Relaxed structures from a DFT study of an adlayer of Al(CH3) on Al-terminated θ-CuAl2(001)

They can include metastable forms and reference structures, such as a clean host or a free molecule. Learned potentials proposed many of the starting structures, and made any amorphous part.

A slab (Al72C8Cu24H24), relaxed in rev-vdW-DF2 with the first 48 atoms held:
128
Lattice="12.0884 0 0 0 12.0884 0 0 0 27.5" pbc="T T F"
Al 3.979 0.957 6
Al 10.023 0.957 6
Al 0.957 2.065 6
Al 7.001 2.065 6
Al 5.088 3.979 6
Al 11.132 3.979 6
Al 2.065 5.088 6
Al 8.11 5.088 6
Al 3.979 7.001 6
Al 10.023 7.001 6
Al 0.957 8.11 6
Al 7.001 8.11 6
Al 5.088 10.023 6
Al 11.132 10.023 6
Al 2.065 11.132 6
Al 8.11 11.132 6
Cu 0 0 7.218
Cu 6.044 0 7.218
Cu 3.022 3.022 7.218
Cu 9.066 3.022 7.218
Cu 0 6.044 7.218
Cu 6.044 6.044 7.218
Cu 3.022 9.066 7.218
Cu 9.066 9.066 7.218
Al 2.065 0.957 8.435
Al 8.11 0.957 8.435
Al 5.088 2.065 8.435
Al 11.132 2.065 8.435
Al 0.957 3.979 8.435
Al 7.001 3.979 8.435
Al 3.979 5.088 8.435
Al 10.023 5.088 8.435
Al 2.065 7.001 8.435
Al 8.11 7.001 8.435
Al 5.088 8.11 8.435
Al 11.132 8.11 8.435
Al 0.957 10.023 8.435
Al 7.001 10.023 8.435
Al 3.979 11.132 8.435
Al 10.023 11.132 8.435
Cu 0 0 9.653
Cu 6.044 0 9.653
Cu 3.022 3.022 9.653
Cu 9.066 3.022 9.653
Cu 0 6.044 9.653
Cu 6.044 6.044 9.653
Cu 3.022 9.066 9.653
Cu 9.066 9.066 9.653
Al 2.054 11.163 10.727
Al 4.011 1.005 10.792
Al 10.026 0.972 10.838
Al 5.115 3.964 10.822
Al 11.1 4.004 10.842
Al 2.044 5.091 10.808
Al 8.091 5.085 10.822
Al 4.001 7.011 10.809
Al 10.044 7.008 10.81
Al 7.022 8.061 10.837
Al 5.128 9.999 10.812
Al 8.092 11.12 10.804
Al 7.007 2.017 10.864
Al 0.949 2.075 10.866
Al 0.988 8.101 10.884
Al 11.155 10.031 10.882
Cu 3.056 3.123 12.076
Cu 9.017 3.055 12.085
Cu 6.054 5.996 12.1
Cu 12.082 6.014 12.107
Cu 9.054 9.002 12.083
Cu 11.997 0.053 12.211
Cu 3.172 9.059 12.216
Cu 6.004 12.021 12.222
Al 3.506 11.504 12.95
Al 1.117 10.128 13.193
Al 1.738 1.549 13.51
Al 4.662 1.745 13.483
Al 10.462 1.694 13.536
Al 1.518 4.504 13.507
Al 7.535 4.516 13.528
Al 4.486 7.307 13.527
Al 10.53 7.474 13.504
Al 7.714 10.617 13.475
Al 7.595 1.516 13.573
Al 4.56 4.532 13.592
Al 10.54 4.549 13.561
Al 1.537 7.404 13.551
Al 7.376 7.691 13.599
Al 10.434 10.359 13.624
Al 5.315 9.736 14.131
Al 12.062 0.012 14.94
Al 9.144 0.024 15.234
Al 0.098 3.006 15.182
Al 8.915 6.119 15.189
Al 12.026 8.796 15.222
Al 6.136 3.065 15.257
Al 2.969 5.908 15.259
C 4.663 10.36 15.914
H 3.601 10.109 16.069
H 4.791 11.444 16.062
H 5.255 9.835 16.684
H 1.548 11.267 16.807
C 0.658 11.915 16.802
C 12.079 3.343 17.131
H 0.954 0.809 17.195
C 6.124 3.036 17.233
C 2.988 5.985 17.232
C 8.924 6.024 17.164
C 0.002 8.592 17.185
C 8.889 12.055 17.195
H 11.798 4.395 17.299
H 11.978 7.522 17.421
H 7.815 12.078 17.436
H 9.353 5.073 17.517
H 7.894 6.093 17.546
H 11.992 11.483 17.476
H 5.386 2.314 17.614
H 11.324 2.706 17.616
H 7.115 2.751 17.619
H 0.959 3.168 17.625
H 5.874 4.03 17.632
H 3.488 5.096 17.645
H 1.964 6.019 17.634
H 9.506 6.848 17.603
H 3.526 6.878 17.584
H 0.958 8.938 17.604
H 9.314 11.133 17.619
H 9.371 0.826 17.687
H 11.274 9.14 17.678

A slab (Al74C10Cu24H30), relaxed in rev-vdW-DF2 with the first 48 atoms held:
138
Lattice="12.0884 0 0 0 12.0884 0 0 0 27.5" pbc="T T F"
Al 3.979 0.957 6
Al 10.023 0.957 6
Al 0.957 2.065 6
Al 7.001 2.065 6
Al 5.088 3.979 6
Al 11.132 3.979 6
Al 2.065 5.088 6
Al 8.11 5.088 6
Al 3.979 7.001 6
Al 10.023 7.001 6
Al 0.957 8.11 6
Al 7.001 8.11 6
Al 5.088 10.023 6
Al 11.132 10.023 6
Al 2.065 11.132 6
Al 8.11 11.132 6
Cu 0 0 7.218
Cu 6.044 0 7.218
Cu 3.022 3.022 7.218
Cu 9.066 3.022 7.218
Cu 0 6.044 7.218
Cu 6.044 6.044 7.218
Cu 3.022 9.066 7.218
Cu 9.066 9.066 7.218
Al 2.065 0.957 8.435
Al 8.11 0.957 8.435
Al 5.088 2.065 8.435
Al 11.132 2.065 8.435
Al 0.957 3.979 8.435
Al 7.001 3.979 8.435
Al 3.979 5.088 8.435
Al 10.023 5.088 8.435
Al 2.065 7.001 8.435
Al 8.11 7.001 8.435
Al 5.088 8.11 8.435
Al 11.132 8.11 8.435
Al 0.957 10.023 8.435
Al 7.001 10.023 8.435
Al 3.979 11.132 8.435
Al 10.023 11.132 8.435
Cu 0 0 9.653
Cu 6.044 0 9.653
Cu 3.022 3.022 9.653
Cu 9.066 3.022 9.653
Cu 0 6.044 9.653
Cu 6.044 6.044 9.653
Cu 3.022 9.066 9.653
Cu 9.066 9.066 9.653
Al 3.987 0.974 10.818
Al 10.02 0.984 10.842
Al 0.973 2.056 10.82
Al 7.026 2.069 10.842
Al 5.067 3.988 10.818
Al 11.104 3.975 10.843
Al 2.055 5.068 10.821
Al 8.113 5.062 10.843
Al 3.975 7.026 10.843
Al 10.033 7.02 10.82
Al 0.984 8.113 10.843
Al 7.021 8.101 10.818
Al 5.062 10.019 10.842
Al 11.115 10.033 10.82
Al 2.068 11.104 10.842
Al 8.101 11.113 10.818
Cu 0 0 12.086
Cu 6.044 -0.001 12.084
Cu 3.016 3.019 12.122
Cu 0 6.044 12.086
Cu 6.045 6.044 12.084
Cu 9.072 9.068 12.122
Cu 9.063 3.023 12.205
Cu 3.025 9.066 12.205
Al 1.497 1.502 13.516
Al 4.536 1.5 13.507
Al 1.499 4.539 13.513
Al 4.537 4.54 13.504
Al 7.552 7.549 13.505
Al 10.59 7.549 13.512
Al 7.553 10.588 13.508
Al 10.59 10.586 13.516
Al 7.479 1.424 13.569
Al 10.66 1.444 13.568
Al 7.461 4.606 13.571
Al 10.64 4.624 13.569
Al 1.448 7.465 13.568
Al 4.628 7.483 13.569
Al 1.429 10.644 13.569
Al 4.609 10.664 13.571
Al 3.013 0.068 15.212
Al 0.058 3.033 15.211
Al 5.958 3.013 15.208
Al 9.054 3.026 15.201
Al 3.034 5.968 15.21
Al 9.057 6.123 15.21
Al 3.035 9.061 15.202
Al 6.131 9.076 15.209
Al 12.03 9.056 15.211
Al 9.076 12.021 15.211
C 3.012 0.361 17.168
C 0.34 3.017 17.169
C 5.617 3.017 17.156
C 8.928 3.048 17.186
C 3.016 5.664 17.163
C 9.083 6.433 17.164
C 3.148 8.999 17.188
C 6.472 9.07 17.157
C 11.755 9.07 17.17
C 9.075 11.742 17.169
H 4.531 3.007 17.325
H 7.554 9.159 17.327
H 2.894 1.434 17.373
H 1.417 2.991 17.381
H 2.869 4.593 17.359
H 9.236 7.504 17.355
H 10.68 9.145 17.385
H 9.231 10.676 17.383
H 8.408 2.153 17.548
H 8.36 3.925 17.519
H 3.849 8.216 17.497
H 3.959 0.036 17.624
H 6.047 2.131 17.647
H 11.973 2.13 17.636
H 6.028 3.915 17.64
H 12.014 3.919 17.646
H 3.967 5.965 17.628
H 8.131 6.141 17.632
H 0.037 8.145 17.637
H 6.131 8.134 17.625
H 2.172 8.781 17.639
H 0.166 9.928 17.644
H 3.508 9.954 17.59
H 8.113 12.036 17.616
H 9.878 0.221 17.663
H 9.919 3.083 17.656
H 9.896 5.878 17.653
H 2.2 6.216 17.654
H 5.975 9.911 17.663
H 2.185 11.916 17.66

A slab (Al74C10Cu24H30), relaxed in rev-vdW-DF2 with the first 48 atoms held:
138
Lattice="12.0884 0 0 0 12.0884 0 0 0 27.5" pbc="T T F"
Al 3.979 0.957 6
Al 10.023 0.957 6
Al 0.957 2.065 6
Al 7.001 2.065 6
Al 5.088 3.979 6
Al 11.132 3.979 6
Al 2.065 5.088 6
Al 8.11 5.088 6
Al 3.979 7.001 6
Al 10.023 7.001 6
Al 0.957 8.11 6
Al 7.001 8.11 6
Al 5.088 10.023 6
Al 11.132 10.023 6
Al 2.065 11.132 6
Al 8.11 11.132 6
Cu 0 0 7.218
Cu 6.044 0 7.218
Cu 3.022 3.022 7.218
Cu 9.066 3.022 7.218
Cu 0 6.044 7.218
Cu 6.044 6.044 7.218
Cu 3.022 9.066 7.218
Cu 9.066 9.066 7.218
Al 2.065 0.957 8.435
Al 8.11 0.957 8.435
Al 5.088 2.065 8.435
Al 11.132 2.065 8.435
Al 0.957 3.979 8.435
Al 7.001 3.979 8.435
Al 3.979 5.088 8.435
Al 10.023 5.088 8.435
Al 2.065 7.001 8.435
Al 8.11 7.001 8.435
Al 5.088 8.11 8.435
Al 11.132 8.11 8.435
Al 0.957 10.023 8.435
Al 7.001 10.023 8.435
Al 3.979 11.132 8.435
Al 10.023 11.132 8.435
Cu 0 0 9.653
Cu 6.044 0 9.653
Cu 3.022 3.022 9.653
Cu 9.066 3.022 9.653
Cu 0 6.044 9.653
Cu 6.044 6.044 9.653
Cu 3.022 9.066 9.653
Cu 9.066 9.066 9.653
Al 3.995 0.985 10.85
Al 10.042 0.965 10.813
Al 0.969 2.055 10.84
Al 7.007 2.06 10.825
Al 11.117 3.989 10.817
Al 8.08 5.072 10.849
Al 10.023 7.004 10.813
Al 0.986 8.079 10.824
Al 7.009 8.099 10.839
Al 5.076 10.039 10.818
Al 11.134 10.02 10.806
Al 2.062 11.131 10.816
Al 8.1 11.113 10.815
Al 5.07 3.996 10.865
Al 2.059 5.07 10.85
Al 3.995 7.007 10.85
Cu 9.083 2.999 12.104
Cu 12.07 6.06 12.104
Cu 3.001 9.085 12.106
Cu 9.09 9.088 12.09
Cu 6.07 12.072 12.106
Cu 12.07 12.061 12.09
Cu 2.99 2.995 12.196
Cu 6.069 6.077 12.197
Al 7.575 1.493 13.526
Al 10.577 1.492 13.522
Al 10.578 4.534 13.5
Al 1.481 7.582 13.533
Al 10.582 7.58 13.514
Al 1.479 10.564 13.526
Al 4.534 10.576 13.501
Al 7.583 10.586 13.534
Al 10.572 10.583 13.528
Al 1.415 1.39 13.57
Al 4.613 1.43 13.562
Al 7.633 4.454 13.56
Al 1.425 4.6 13.567
Al 4.5 4.56 13.564
Al 4.465 7.647 13.562
Al 7.673 7.655 13.568
Al 2.955 2.94 15.226
Al 6.093 2.975 15.227
Al 12.012 3.019 15.211
Al 9.154 6.039 15.21
Al 2.942 6.13 15.24
Al 6.12 6.115 15.216
Al 6.049 9.144 15.212
Al 12.052 9.079 15.204
Al 3.029 11.995 15.211
Al 9.091 12.087 15.203
C 6.505 2.618 17.131
C 11.604 2.983 17.148
C 2.565 6.502 17.149
C 3.069 2.962 17.214
C 5.991 6.009 17.201
C 9.539 6.112 17.15
C 11.898 9.159 17.173
C 6.085 9.527 17.155
C 2.97 11.626 17.155
C 9.239 12.01 17.173
H 6.413 1.536 17.316
H 7.552 2.905 17.322
H 10.51 3.015 17.274
H 10.63 6.182 17.288
H 2.597 7.593 17.3
H 2.846 10.541 17.303
H 6.189 10.615 17.295
H 1.545 6.158 17.386
H 5.297 5.21 17.492
H 10.836 9.23 17.455
H 10.299 11.931 17.459
H 2.124 0.05 17.639
H 8.822 0.821 17.649
H 11.97 2.059 17.621
H 3.739 2.167 17.567
H 3.454 3.925 17.577
H 6.969 5.788 17.649
H 5.62 6.954 17.621
H 9.08 6.997 17.618
H 0.327 10.046 17.569
H 8.71 11.132 17.574
H 2.08 2.801 17.665
H 12.034 3.844 17.682
H 9.186 5.215 17.681
H 0.235 8.268 17.656
H 6.935 9.034 17.651
H 5.158 9.208 17.655
H 3.896 11.934 17.663
H 5.867 3.148 17.848
H 3.26 6.039 17.86

A slab (Al74C10Cu24H30), relaxed in rev-vdW-DF2 with the first 48 atoms held:
138
Lattice="12.0884 0 0 0 12.0884 0 0 0 27.5" pbc="T T F"
Al 3.979 0.957 6
Al 10.023 0.957 6
Al 0.957 2.065 6
Al 7.001 2.065 6
Al 5.088 3.979 6
Al 11.132 3.979 6
Al 2.065 5.088 6
Al 8.11 5.088 6
Al 3.979 7.001 6
Al 10.023 7.001 6
Al 0.957 8.11 6
Al 7.001 8.11 6
Al 5.088 10.023 6
Al 11.132 10.023 6
Al 2.065 11.132 6
Al 8.11 11.132 6
Cu 0 0 7.218
Cu 6.044 0 7.218
Cu 3.022 3.022 7.218
Cu 9.066 3.022 7.218
Cu 0 6.044 7.218
Cu 6.044 6.044 7.218
Cu 3.022 9.066 7.218
Cu 9.066 9.066 7.218
Al 2.065 0.957 8.435
Al 8.11 0.957 8.435
Al 5.088 2.065 8.435
Al 11.132 2.065 8.435
Al 0.957 3.979 8.435
Al 7.001 3.979 8.435
Al 3.979 5.088 8.435
Al 10.023 5.088 8.435
Al 2.065 7.001 8.435
Al 8.11 7.001 8.435
Al 5.088 8.11 8.435
Al 11.132 8.11 8.435
Al 0.957 10.023 8.435
Al 7.001 10.023 8.435
Al 3.979 11.132 8.435
Al 10.023 11.132 8.435
Cu 0 0 9.653
Cu 6.044 0 9.653
Cu 3.022 3.022 9.653
Cu 9.066 3.022 9.653
Cu 0 6.044 9.653
Cu 6.044 6.044 9.653
Cu 3.022 9.066 9.653
Cu 9.066 9.066 9.653
Al 10.031 0.948 10.815
Al 0.964 2.043 10.817
Al 6.995 2.047 10.833
Al 11.13 3.998 10.815
Al 2.05 5.094 10.82
Al 8.074 5.074 10.839
Al 10.03 6.992 10.811
Al 0.964 8.086 10.82
Al 6.992 8.093 10.831
Al 11.129 10.042 10.813
Al 2.048 11.136 10.824
Al 8.074 11.12 10.839
Al 4.01 0.972 10.852
Al 5.083 4.01 10.858
Al 4.01 7.019 10.854
Al 5.08 10.055 10.86
Cu 12.073 0 12.113
Cu 2.992 3.025 12.098
Cu 9.116 3.017 12.077
Cu 12.072 6.045 12.113
Cu 2.985 9.07 12.102
Cu 9.11 9.061 12.074
Cu 6.028 0.003 12.212
Cu 6.028 6.048 12.212
Al 1.471 1.522 13.523
Al 10.576 1.514 13.536
Al 7.656 1.564 13.514
Al 1.467 4.513 13.513
Al 7.636 4.45 13.52
Al 10.575 4.527 13.536
Al 1.465 7.568 13.535
Al 7.652 7.611 13.514
Al 10.571 7.557 13.525
Al 7.633 10.491 13.521
Al 1.463 10.558 13.527
Al 10.57 10.573 13.525
Al 4.427 1.595 13.589
Al 4.422 4.453 13.585
Al 4.421 7.637 13.592
Al 4.417 10.5 13.588
Al 6.034 6.04 15.144
Al 6.035 12.085 15.143
Al 2.892 0.004 15.214
Al 6.123 3.015 15.215
Al 12.071 3.022 15.207
Al 2.89 6.034 15.213
Al 9.096 6.038 15.209
Al 6.114 9.058 15.215
Al 12.045 9.066 15.208
Al 9.096 12.073 15.209
C 2.429 0.028 17.138
C 5.749 0.006 17.122
C 6.71 3.021 17.115
C 2.425 6.005 17.136
C 5.745 6.034 17.122
C 6.666 9.064 17.124
H 1.333 0.093 17.223
C 0.027 3.026 17.183
H 1.328 5.963 17.22
C 9.485 6.055 17.151
C 11.96 9.07 17.183
C 9.486 12.065 17.151
H 7.328 2.134 17.297
H 7.331 3.909 17.289
H 10.574 6.163 17.279
H 7.28 8.176 17.319
H 7.283 9.951 17.311
H 10.577 11.987 17.279
H 5.186 0.901 17.412
H 5.175 5.142 17.41
H 5.167 6.918 17.418
H 5.164 11.214 17.417
H 1.063 2.948 17.546
H 10.912 9.046 17.517
H 9.152 0.902 17.645
H 11.545 2.178 17.589
H 11.68 3.953 17.584
H 2.838 5.123 17.648
H 9.176 5.12 17.643
H 0.387 8.194 17.605
H 0.342 9.974 17.596
H 2.861 0.895 17.659
H 6.689 6.034 17.685
H 2.777 6.905 17.662
H 9.005 6.898 17.671
H 2.761 11.203 17.654
H 9.029 11.208 17.669
H 6.693 12.085 17.684
H 5.89 3.026 17.848
H 5.831 9.069 17.839

A slab (Al74C10Cu24H30), relaxed in rev-vdW-DF2 with the first 48 atoms held:
138
Lattice="12.0884 0 0 0 12.0884 0 0 0 27.5" pbc="T T F"
Al 3.979 0.957 6
Al 10.023 0.957 6
Al 0.957 2.065 6
Al 7.001 2.065 6
Al 5.088 3.979 6
Al 11.132 3.979 6
Al 2.065 5.088 6
Al 8.11 5.088 6
Al 3.979 7.001 6
Al 10.023 7.001 6
Al 0.957 8.11 6
Al 7.001 8.11 6
Al 5.088 10.023 6
Al 11.132 10.023 6
Al 2.065 11.132 6
Al 8.11 11.132 6
Cu 0 0 7.218
Cu 6.044 0 7.218
Cu 3.022 3.022 7.218
Cu 9.066 3.022 7.218
Cu 0 6.044 7.218
Cu 6.044 6.044 7.218
Cu 3.022 9.066 7.218
Cu 9.066 9.066 7.218
Al 2.065 0.957 8.435
Al 8.11 0.957 8.435
Al 5.088 2.065 8.435
Al 11.132 2.065 8.435
Al 0.957 3.979 8.435
Al 7.001 3.979 8.435
Al 3.979 5.088 8.435
Al 10.023 5.088 8.435
Al 2.065 7.001 8.435
Al 8.11 7.001 8.435
Al 5.088 8.11 8.435
Al 11.132 8.11 8.435
Al 0.957 10.023 8.435
Al 7.001 10.023 8.435
Al 3.979 11.132 8.435
Al 10.023 11.132 8.435
Cu 0 0 9.653
Cu 6.044 0 9.653
Cu 3.022 3.022 9.653
Cu 9.066 3.022 9.653
Cu 0 6.044 9.653
Cu 6.044 6.044 9.653
Cu 3.022 9.066 9.653
Cu 9.066 9.066 9.653
Al 10.013 0.934 10.818
Al 0.988 2.034 10.836
Al 7.05 2.031 10.809
Al 5.096 4.012 10.809
Al 11.149 3.984 10.8
Al 3.969 6.993 10.838
Al 10.036 7.002 10.816
Al 0.963 8.081 10.802
Al 6.993 8.13 10.817
Al 11.115 10.023 10.796
Al 5.058 10.063 10.836
Al 2.057 11.136 10.817
Al 3.981 0.952 10.888
Al 2.054 5.061 10.871
Al 8.09 5.084 10.883
Al 8.071 11.106 10.887
Cu 9.155 3.022 12.087
Cu 12.082 6.051 12.103
Cu 6.059 6.156 12.138
Cu 2.963 9.062 12.068
Cu 9.082 9.057 12.092
Cu 12.049 12.044 12.07
Cu 2.982 2.994 12.228
Cu 6.046 12.038 12.247
Al 5.365 2.326 12.994
Al 4.352 4.832 13.413
Al 1.378 1.338 13.529
Al 7.881 1.392 13.459
Al 10.678 1.519 13.53
Al 7.394 4.282 13.492
Al 10.604 4.508 13.492
Al 10.507 7.47 13.535
Al 1.483 7.569 13.502
Al 7.65 7.594 13.546
Al 4.476 7.692 13.544
Al 4.433 10.437 13.532
Al 1.396 10.471 13.466
Al 10.584 10.532 13.493
Al 1.454 4.631 13.6
Al 7.657 10.495 13.64
Al 5.464 0.432 14.842
Al 3.405 2.422 14.835
Al 0.007 3.055 15.218
Al 9.011 5.829 15.164
Al 6.081 6.012 15.21
Al 11.993 8.981 15.182
Al 2.815 11.817 15.239
Al 9.267 12.032 15.228
Al 2.948 6.216 15.251
Al 6.064 9.023 15.256
C 6.169 0.681 16.686
H 6.721 1.635 16.734
C 3.423 3.023 16.73
H 4.422 3.4 16.997
H 2.683 3.799 16.955
H 6.833 11.967 17.03
C 9.478 5.944 17.087
C 11.812 9.072 17.148
C 11.956 3.004 17.189
C 6.123 5.615 17.161
H 10.575 5.983 17.178
C 2.573 6.493 17.175
C 5.923 9.151 17.228
C 2.542 11.481 17.177
C 9.538 12.079 17.186
H 6.494 4.585 17.297
H 1.491 6.355 17.335
H 10.618 0.008 17.398
H 5.322 0.747 17.387
H 3.202 2.156 17.373
H 10.78 8.806 17.427
H 2.514 10.396 17.366
H 10.904 2.881 17.488
H 2.827 7.529 17.455
H 5.462 10.106 17.516
H 12.012 10.089 17.515
H 1.579 11.904 17.509
H 9.085 0.887 17.634
H 0.445 2.166 17.608
H 0.244 3.936 17.638
H 5.132 5.688 17.626
H 9.066 6.851 17.554
H 5.307 8.336 17.636
H 9.117 5.072 17.651
H 6.801 6.295 17.693
H 0.406 8.381 17.663
H 6.919 9.095 17.696
H 9.108 11.192 17.676
H 3.105 5.809 17.849
H 3.336 11.914 17.802

A slab (Al76C12Cu24H36), relaxed in rev-vdW-DF2 with the first 48 atoms held:
148
Lattice="12.0884 0 0 0 12.0884 0 0 0 27.5" pbc="T T F"
Al 3.979 0.957 6
Al 10.023 0.957 6
Al 0.957 2.065 6
Al 7.001 2.065 6
Al 5.088 3.979 6
Al 11.132 3.979 6
Al 2.065 5.088 6
Al 8.11 5.088 6
Al 3.979 7.001 6
Al 10.023 7.001 6
Al 0.957 8.11 6
Al 7.001 8.11 6
Al 5.088 10.023 6
Al 11.132 10.023 6
Al 2.065 11.132 6
Al 8.11 11.132 6
Cu 0 0 7.218
Cu 6.044 0 7.218
Cu 3.022 3.022 7.218
Cu 9.066 3.022 7.218
Cu 0 6.044 7.218
Cu 6.044 6.044 7.218
Cu 3.022 9.066 7.218
Cu 9.066 9.066 7.218
Al 2.065 0.957 8.435
Al 8.11 0.957 8.435
Al 5.088 2.065 8.435
Al 11.132 2.065 8.435
Al 0.957 3.979 8.435
Al 7.001 3.979 8.435
Al 3.979 5.088 8.435
Al 10.023 5.088 8.435
Al 2.065 7.001 8.435
Al 8.11 7.001 8.435
Al 5.088 8.11 8.435
Al 11.132 8.11 8.435
Al 0.957 10.023 8.435
Al 7.001 10.023 8.435
Al 3.979 11.132 8.435
Al 10.023 11.132 8.435
Cu 0 0 9.653
Cu 6.044 0 9.653
Cu 3.022 3.022 9.653
Cu 9.066 3.022 9.653
Cu 0 6.044 9.653
Cu 6.044 6.044 9.653
Cu 3.022 9.066 9.653
Cu 9.066 9.066 9.653
Al 10.015 0.949 10.79
Al 0.977 2.047 10.824
Al 6.997 2.066 10.82
Al 11.14 3.971 10.79
Al 2.07 5.088 10.82
Al 8.09 5.07 10.824
Al 10.015 6.994 10.79
Al 0.977 8.092 10.824
Al 6.997 8.11 10.82
Al 11.14 10.015 10.79
Al 2.07 11.132 10.82
Al 8.09 11.114 10.824
Al 3.99 0.974 10.857
Al 5.077 3.996 10.857
Al 3.99 7.018 10.857
Al 5.077 10.04 10.857
Cu 9.119 3.017 12.07
Cu 12.036 6.039 12.07
Cu 9.119 9.061 12.07
Cu 12.036 12.083 12.07
Cu 6.081 0.005 12.166
Cu 2.985 3.027 12.166
Cu 6.081 6.049 12.166
Cu 2.985 9.072 12.166
Al 1.421 1.429 13.51
Al 10.58 1.509 13.487
Al 7.664 1.567 13.504
Al 7.646 4.45 13.51
Al 10.575 4.532 13.486
Al 1.403 4.588 13.504
Al 1.421 7.472 13.51
Al 7.664 7.611 13.504
Al 10.58 7.553 13.487
Al 7.646 10.494 13.51
Al 1.403 10.633 13.504
Al 10.576 10.576 13.486
Al 4.543 1.521 13.561
Al 4.522 4.543 13.56
Al 4.543 7.565 13.56
Al 4.522 10.587 13.56
Al 2.906 3.017 15.234
Al 6.153 3.019 15.212
Al 12.023 3.015 15.185
Al 2.912 6.041 15.213
Al 6.16 6.039 15.23
Al 9.13 6.037 15.184
Al 2.906 9.061 15.233
Al 6.153 9.064 15.212
Al 12.024 9.059 15.185
Al 2.912 12.086 15.213
Al 6.16 12.083 15.23
Al 9.13 12.081 15.184
C 2.217 0.001 17.078
C 9.557 0 17.122
C 6.843 3.023 17.079
C 11.595 3.022 17.123
C 2.218 6.045 17.078
C 9.557 6.043 17.122
C 6.843 9.068 17.079
C 11.594 9.066 17.122
C 5.862 0 17.205
H 1.58 0.885 17.206
H 7.474 2.135 17.215
C 3.199 3.022 17.209
H 10.498 3.021 17.225
H 7.481 3.908 17.207
H 1.585 5.158 17.212
C 5.862 6.043 17.205
H 10.654 6.043 17.225
H 1.582 6.931 17.207
H 7.473 8.179 17.215
C 3.199 9.066 17.209
H 10.497 9.066 17.224
H 7.48 9.952 17.207
H 1.587 11.201 17.212
H 10.654 12.086 17.225
H 5.297 0.891 17.504
H 3.766 2.133 17.513
H 3.762 3.913 17.51
H 5.294 5.155 17.507
H 5.298 6.935 17.505
H 3.766 8.177 17.513
H 3.762 9.958 17.51
H 5.295 11.2 17.508
H 9.176 0.897 17.632
H 11.98 2.132 17.642
H 11.978 3.917 17.635
H 9.172 5.153 17.641
H 9.174 6.938 17.634
H 11.979 8.176 17.641
H 11.977 9.961 17.634
H 9.17 11.2 17.642
H 6.812 0 17.759
H 2.248 3.02 17.761
H 6.812 6.042 17.759
H 2.248 9.064 17.76
H 2.982 0.006 17.866
H 6.077 3.03 17.865
H 2.982 6.049 17.866
H 6.076 9.075 17.864

A slab (Al76C12Cu24H36), relaxed in rev-vdW-DF2 with the first 48 atoms held:
148
Lattice="12.0884 0 0 0 12.0884 0 0 0 27.5" pbc="T T F"
Al 3.979 0.957 6
Al 10.023 0.957 6
Al 0.957 2.065 6
Al 7.001 2.065 6
Al 5.088 3.979 6
Al 11.132 3.979 6
Al 2.065 5.088 6
Al 8.11 5.088 6
Al 3.979 7.001 6
Al 10.023 7.001 6
Al 0.957 8.11 6
Al 7.001 8.11 6
Al 5.088 10.023 6
Al 11.132 10.023 6
Al 2.065 11.132 6
Al 8.11 11.132 6
Cu 0 0 7.218
Cu 6.044 0 7.218
Cu 3.022 3.022 7.218
Cu 9.066 3.022 7.218
Cu 0 6.044 7.218
Cu 6.044 6.044 7.218
Cu 3.022 9.066 7.218
Cu 9.066 9.066 7.218
Al 2.065 0.957 8.435
Al 8.11 0.957 8.435
Al 5.088 2.065 8.435
Al 11.132 2.065 8.435
Al 0.957 3.979 8.435
Al 7.001 3.979 8.435
Al 3.979 5.088 8.435
Al 10.023 5.088 8.435
Al 2.065 7.001 8.435
Al 8.11 7.001 8.435
Al 5.088 8.11 8.435
Al 11.132 8.11 8.435
Al 0.957 10.023 8.435
Al 7.001 10.023 8.435
Al 3.979 11.132 8.435
Al 10.023 11.132 8.435
Cu 0 0 9.653
Cu 6.044 0 9.653
Cu 3.022 3.022 9.653
Cu 9.066 3.022 9.653
Cu 0 6.044 9.653
Cu 6.044 6.044 9.653
Cu 3.022 9.066 9.653
Cu 9.066 9.066 9.653
Al 10.012 0.948 10.819
Al 3.996 0.975 10.815
Al 0.956 2.052 10.823
Al 7.016 2.065 10.825
Al 5.093 3.992 10.824
Al 11.12 3.977 10.822
Al 2.052 5.072 10.815
Al 8.117 5.094 10.818
Al 3.975 6.998 10.821
Al 10.044 7.018 10.815
Al 0.971 8.115 10.826
Al 6.996 8.094 10.827
Al 5.071 10.018 10.827
Al 11.131 10.037 10.827
Al 2.07 11.139 10.821
Al 8.088 11.11 10.817
Cu 12.081 0.005 12.134
Cu 3.027 3.027 12.095
Cu 9.071 3.022 12.133
Cu 0.011 6.047 12.095
Cu 6.045 6.041 12.134
Cu 3.017 9.07 12.136
Cu 9.061 9.059 12.096
Cu 6.038 12.081 12.096
Al 4.519 1.497 13.485
Al 7.518 1.451 13.512
Al 10.618 1.55 13.509
Al 1.561 1.556 13.517
Al 4.489 4.488 13.528
Al 7.521 4.483 13.504
Al 1.536 4.552 13.49
Al 10.63 4.583 13.514
Al 1.469 7.508 13.53
Al 10.568 7.54 13.482
Al 4.575 7.598 13.51
Al 7.612 7.583 13.526
Al 1.455 10.544 13.506
Al 10.513 10.536 13.519
Al 4.566 10.633 13.529
Al 7.559 10.579 13.486
Al 3.033 0.038 15.192
Al 5.978 2.929 15.198
Al 0.089 3.107 15.199
Al 3.01 6.028 15.196
Al 9.11 6.057 15.188
Al 11.996 8.993 15.2
Al 6.115 9.132 15.2
Al 9.023 12.056 15.188
Al 12.073 0.004 15.272
Al 9.075 3.02 15.26
Al 6.054 6.032 15.262
Al 3.009 9.08 15.262
C 3.328 0.386 17.119
C 5.732 2.666 17.145
C 0.398 3.468 17.121
C 9.425 6.367 17.119
C 11.726 8.76 17.147
C 8.62 11.734 17.1
C 9.209 2.897 17.241
C 2.815 5.826 17.159
C 6.22 5.872 17.236
C 2.879 9.24 17.239
C 6.279 9.294 17.169
H 3.105 1.442 17.328
H 0.285 4.55 17.288
H 10.494 6.227 17.333
H 8.803 10.674 17.33
H 7.552 11.938 17.27
C 11.981 12.062 17.259
H 4.387 0.208 17.354
H 5.939 1.616 17.396
H 4.686 2.88 17.412
H 1.429 3.189 17.383
H 3.004 4.781 17.446
H 9.161 7.406 17.363
H 12.02 7.742 17.44
H 10.657 8.884 17.373
H 9.941 2.122 17.494
H 7.002 5.136 17.452
H 1.788 6.082 17.461
H 7.308 9.057 17.478
H 2.08 9.951 17.472
H 6.06 10.327 17.478
H 11.148 11.432 17.592
H 11.842 0.983 17.664
H 8.253 2.614 17.696
H 9.553 3.841 17.68
H 5.292 5.518 17.697
H 3.506 6.468 17.716
H 6.516 6.819 17.703
H 2.624 8.288 17.718
H 5.596 8.624 17.703
H 3.807 9.626 17.676
H 0.816 11.66 17.692
H 9.198 0.256 17.8
H 11.806 2.955 17.808
H 6.37 3.299 17.766
H 8.851 5.714 17.783
H 0.197 9.466 17.765
H 2.73 11.86 17.796
